Relaxed structures: Pnma LaGaO3(001) on F-43m ZnS(110)

1 cell of LaGaO3(001) on 2 of ZnS(110), with [100] along [001]; the film is strained by −2.2% and −2.3% in the plane and +1.8% along its normal. The learned potential PET-MAD placed the film on the substrate, for up to three pairs of terminations. DFT then relaxed up to 6 Å on each side of the interface, with the rest of the substrate held and the rest of the film rigid, and the same atoms of each slab alone.

The interface (14 Ga, 14 La, 42 O, 20 S and 20 Zn atoms), relaxed in r2SCAN+rVV10:
110
Lattice="0 5.3705 0 -7.595 0 0 0 0 51.2" pbc="T T F"
S -3.799 4.121 6.697
S -0.002 4.121 6.697
Zn -5.699 3.067 7.263
Zn -1.902 3.067 7.263
Zn -7.593 5.366 8.638
Zn -3.796 5.366 8.638
S -5.695 1.343 8.739
S -1.898 1.343 8.739
Zn -5.695 2.696 10.645
Zn -1.898 2.696 10.645
S -7.594 4.047 10.596
S -3.796 4.047 10.596
Zn -3.798 0 12.516
Zn 0 0 12.516
S -5.696 1.343 12.516
S -1.899 1.343 12.516
Zn -5.696 2.685 14.415
Zn -1.899 2.685 14.415
S -3.798 4.028 14.415
S 0 4.028 14.415
Zn -3.798 0 16.314
Zn 0 0 16.314
S -5.696 1.343 16.314
S -1.899 1.343 16.314
Zn -5.696 2.685 18.212
Zn -1.899 2.685 18.212
S -3.798 4.028 18.212
S 0 4.028 18.212
Zn -3.792 0.002 20.104
Zn -0.003 0.002 20.105
S -5.695 1.335 20.096
S -1.898 1.343 20.12
Zn -5.695 2.661 21.998
Zn -1.897 2.659 22.042
S -3.792 4.01 21.992
S -0.002 4.011 21.993
Zn -3.735 5.369 23.839
Zn -0.056 5.368 23.842
S -5.693 1.339 23.885
S -1.896 1.43 24.004
O -3.65 4.271 25.522
O -0.13 4.271 25.525
La -5.687 3.118 26.266
O -5.687 0.203 26.67
La -1.89 3.042 26.653
Ga -7.573 0.279 26.841
Ga -3.8 0.278 26.838
O -1.889 0.527 27.03
O -7.337 1.996 27.698
O -4.037 1.993 27.701
O -7.509 4.621 28.415
O -3.865 4.618 28.406
O -1.889 2.918 29.122
La -5.686 0.432 29.452
Ga -7.588 3.013 29.456
Ga -3.784 3.016 29.454
La -1.89 0.239 29.559
O -5.686 2.986 29.798
O -3.586 1.544 30.748
O -0.191 1.529 30.732
O -3.504 4.197 31.031
O -0.268 4.181 31.047
O -5.688 0.26 31.872
Ga -7.584 0.294 32.276
Ga -3.787 0.294 32.275
La -1.892 2.91 32.268
La -5.683 3.049 32.283
O -1.886 0.321 32.677
O -4.058 1.712 33.591
O -7.301 1.754 33.559
O -7.301 4.438 33.795
O -4.057 4.397 33.763
O -1.886 3.002 34.677
La -1.891 0.225 35.087
La -5.681 0.362 35.072
Ga -7.584 2.979 35.081
Ga -3.786 2.979 35.08
O -5.688 2.948 35.482
O -0.271 1.517 36.363
O -3.515 1.558 36.396
O -3.515 4.245 36.568
O -0.273 4.203 36.602
O -5.688 0.26 37.481
Ga -7.584 0.294 37.885
Ga -3.787 0.294 37.884
La -1.892 2.91 37.877
La -5.683 3.049 37.892
O -1.886 0.321 38.286
O -4.058 1.712 39.201
O -7.301 1.754 39.168
O -7.28 4.433 39.399
O -4.084 4.401 39.372
O -1.884 3.072 40.314
La -1.892 0.209 40.675
La -5.68 0.33 40.741
Ga -7.574 2.996 40.688
Ga -3.79 2.991 40.69
O -5.682 2.891 41.086
O -3.501 1.515 41.894
O -0.258 1.499 41.872
O -3.617 4.278 42.218
O -0.154 4.266 42.237
O -5.68 0.151 43.426
Ga -3.712 0.48 43.474
Ga -0.06 0.476 43.464
La -5.683 2.998 43.511
La -1.889 2.983 43.572
O -1.889 0.024 43.968
O -7.539 2.061 44.498
O -3.833 2.068 44.51

The strained slab of Pnma LaGaO3(001) alone (14 Ga, 14 La and 42 O atoms), relaxed in r2SCAN+rVV10:
70
Lattice="0 5.3705 0 -7.595 0 0 0 0 32" pbc="T T F"
O -3.734 3.883 6.584
O -0.036 3.889 6.591
O -5.682 0.532 7.137
La -5.682 2.958 7.494
Ga -7.514 0.097 7.62
Ga -3.854 0.093 7.615
La -1.886 2.928 7.556
O -1.889 0.406 7.665
O -7.424 1.677 8.828
O -3.944 1.667 8.843
O -7.316 4.443 9.211
O -4.066 4.432 9.197
O -1.888 3.055 9.993
La -1.893 0.238 10.333
La -5.685 0.361 10.409
Ga -7.594 2.949 10.391
Ga -3.779 2.951 10.388
O -5.686 2.858 10.754
O -3.486 1.523 11.684
O -0.294 1.501 11.663
O -3.527 4.206 11.9
O -0.242 4.181 11.925
O -5.688 0.248 12.788
Ga -7.584 0.282 13.191
Ga -3.787 0.282 13.191
La -1.892 2.898 13.184
La -5.682 3.037 13.199
O -1.886 0.309 13.592
O -7.3 1.742 14.475
O -4.058 1.7 14.507
O -7.301 4.426 14.711
O -4.057 4.385 14.678
O -1.886 2.99 15.593
La -1.891 0.213 16.003
La -5.681 0.35 15.987
Ga -7.584 2.967 15.996
Ga -3.786 2.967 15.996
O -5.688 2.936 16.397
O -3.515 1.546 17.311
O -0.271 1.505 17.278
O -3.515 4.233 17.483
O -0.273 4.191 17.517
O -5.688 0.248 18.397
Ga -7.584 0.282 18.8
Ga -3.787 0.282 18.8
La -1.892 2.898 18.793
La -5.682 3.037 18.808
O -1.886 0.309 19.202
O -7.3 1.742 20.084
O -4.058 1.7 20.116
O -7.28 4.421 20.314
O -4.084 4.389 20.288
O -1.884 3.06 21.229
La -1.892 0.197 21.59
Ga -7.574 2.984 21.604
Ga -3.79 2.98 21.605
La -5.679 0.318 21.656
O -5.682 2.879 22.001
O -3.501 1.503 22.809
O -0.258 1.487 22.788
O -3.616 4.266 23.133
O -0.154 4.254 23.153
O -5.68 0.139 24.342
Ga -3.712 0.469 24.39
Ga -0.06 0.464 24.38
La -5.683 2.986 24.426
La -1.888 2.971 24.488
O -1.889 0.012 24.883
O -7.538 2.049 25.413
O -3.833 2.056 25.425

The interface (14 Ga, 14 La, 42 O, 20 S and 20 Zn atoms), relaxed in r2SCAN+rVV10:
110
Lattice="0 5.3705 0 -7.595 0 0 0 0 51.2" pbc="T T F"
S -3.799 4.121 6.55
S -0.002 4.121 6.55
Zn -5.699 3.067 7.115
Zn -1.902 3.067 7.115
Zn -7.593 5.366 8.49
Zn -3.796 5.366 8.49
S -5.695 1.343 8.592
S -1.898 1.343 8.592
S -7.594 4.047 10.449
S -3.796 4.047 10.449
Zn -5.695 2.696 10.498
Zn -1.898 2.696 10.498
Zn -3.798 0 12.369
Zn 0 0 12.369
S -5.696 1.343 12.369
S -1.899 1.343 12.369
Zn -5.696 2.685 14.267
Zn -1.899 2.685 14.267
S -3.798 4.028 14.267
S 0 4.028 14.267
Zn -3.798 0 16.166
Zn 0 0 16.166
S -5.696 1.343 16.166
S -1.899 1.343 16.166
Zn -5.696 2.685 18.065
Zn -1.899 2.685 18.065
S -3.798 4.028 18.065
S 0 4.028 18.065
Zn -7.59 0.035 19.944
S -1.921 1.334 19.948
S -5.676 1.346 19.967
Zn -3.804 5.331 19.979
Zn -1.86 2.676 21.846
S 0 4.019 21.799
Zn -5.746 2.659 21.898
S -3.805 4.02 21.933
Zn -3.805 0.48 23.377
S -1.777 1.379 23.741
S -5.826 1.365 23.812
Zn -7.585 5.207 23.755
O -7.5 4.14 25.443
O -3.859 1.948 25.95
O -1.98 0.028 26.538
La -1.901 2.906 26.489
La -5.729 2.903 26.706
Ga -0.057 0.052 26.813
O -5.663 0.11 27.002
Ga -3.77 0.343 26.951
O -0.178 1.709 27.725
O -3.641 3.962 27.969
O -0.147 4.351 28.368
O -3.624 1.194 28.604
O -5.721 2.74 29.199
La -5.692 0.134 29.565
La -1.889 0.062 29.622
Ga -7.584 2.83 29.563
Ga -3.807 2.807 29.57
O -1.873 2.8 29.911
O -4.034 4.283 30.83
O -7.365 1.389 30.896
O -7.313 4.086 31.04
O -4.049 1.633 31.199
O -1.903 0.134 31.987
Ga -3.8 0.101 32.39
Ga -0.002 0.101 32.39
La -1.898 2.717 32.398
La -5.702 2.855 32.383
O -5.696 0.074 32.792
O -3.516 4.012 33.674
O -0.274 4.053 33.706
O -3.517 1.327 33.91
O -0.272 1.368 33.877
O -5.696 2.763 34.792
La -1.897 0.033 35.187
La -5.702 0.17 35.202
Ga -3.8 2.787 35.196
Ga -0.002 2.786 35.195
O -1.903 2.817 35.597
O -7.325 4.207 36.511
O -4.081 4.249 36.477
O -7.326 1.52 36.682
O -4.083 1.562 36.716
O -1.903 0.134 37.596
Ga -3.8 0.101 38
Ga -0.002 0.101 37.999
La -1.898 2.717 38.007
La -5.702 2.855 37.992
O -5.696 0.074 38.401
O -3.516 4.012 39.283
O -0.274 4.053 39.315
O -0.285 1.412 39.384
O -3.554 1.303 39.557
O -5.69 2.79 40.446
La -5.693 0.109 40.787
La -1.866 0.056 40.828
Ga -3.792 2.771 40.804
Ga 0 2.773 40.795
O -1.901 2.772 41.144
O -3.966 4.312 41.937
O -7.372 1.301 41.979
O -7.412 4.052 42.337
O -3.999 1.562 42.501
O -1.881 0.094 43.474
Ga -7.557 0.346 43.586
La -1.921 2.802 43.58
Ga -3.861 5.272 43.573
La -5.73 2.827 43.743
O -5.74 0.049 44.006
O -3.734 3.715 44.645
O -0.084 1.935 44.651

The strained slab of Pnma LaGaO3(001) alone (14 Ga, 14 La and 42 O atoms), relaxed in r2SCAN+rVV10:
70
Lattice="0 5.3705 0 -7.595 0 0 0 0 32" pbc="T T F"
O -3.87 1.856 6.564
O -7.53 3.687 6.551
O -1.89 0.124 7.232
La -1.894 2.772 7.441
Ga -3.752 0.302 7.633
La -5.696 2.783 7.6
Ga -0.049 5.256 7.615
O -5.71 0.106 7.724
O -3.626 3.996 8.695
O -0.178 1.558 8.76
O -0.185 4.307 9.243
O -3.635 1.243 9.283
O -5.697 2.775 10.048
La -5.726 0.125 10.35
La -1.901 0.089 10.415
Ga -3.811 2.794 10.395
Ga 0 2.791 10.386
O -1.907 2.79 10.721
O -4.042 4.291 11.618
O -7.359 1.389 11.732
O -7.322 4.074 11.859
O -4.056 1.608 11.978
O -1.907 0.129 12.792
Ga -3.803 0.095 13.196
Ga -0.006 0.095 13.196
La -1.902 2.711 13.204
La -5.706 2.849 13.188
O -5.7 0.068 13.597
O -3.52 4.006 14.479
O -0.277 4.047 14.512
O -3.521 1.321 14.716
O -0.276 1.362 14.683
O -5.7 2.757 15.598
La -1.901 0.027 15.992
La -5.706 0.164 16.007
Ga -3.803 2.781 16.001
Ga -0.005 2.781 16.001
O -1.907 2.811 16.402
O -7.329 4.202 17.316
O -4.085 4.243 17.283
O -7.329 1.515 17.488
O -4.087 1.557 17.522
O -1.907 0.129 18.402
Ga -3.803 0.095 18.805
Ga -0.006 0.095 18.805
La -1.902 2.711 18.813
La -5.706 2.849 18.798
O -5.7 0.068 19.206
O -3.52 4.006 20.089
O -0.277 4.047 20.121
O -0.289 1.407 20.189
O -3.558 1.297 20.363
O -5.694 2.784 21.252
La -5.697 0.103 21.593
La -1.87 0.05 21.633
Ga -3.796 2.765 21.61
Ga -0.004 2.767 21.601
O -1.905 2.766 21.95
O -3.97 4.306 22.743
O -7.375 1.296 22.785
O -7.416 4.046 23.143
O -4.003 1.556 23.307
O -1.885 0.089 24.28
Ga -7.561 0.34 24.392
La -1.925 2.796 24.385
Ga -3.865 5.266 24.379
La -5.733 2.821 24.549
O -5.744 0.044 24.811
O -0.088 1.929 25.456
O -3.737 3.709 25.45
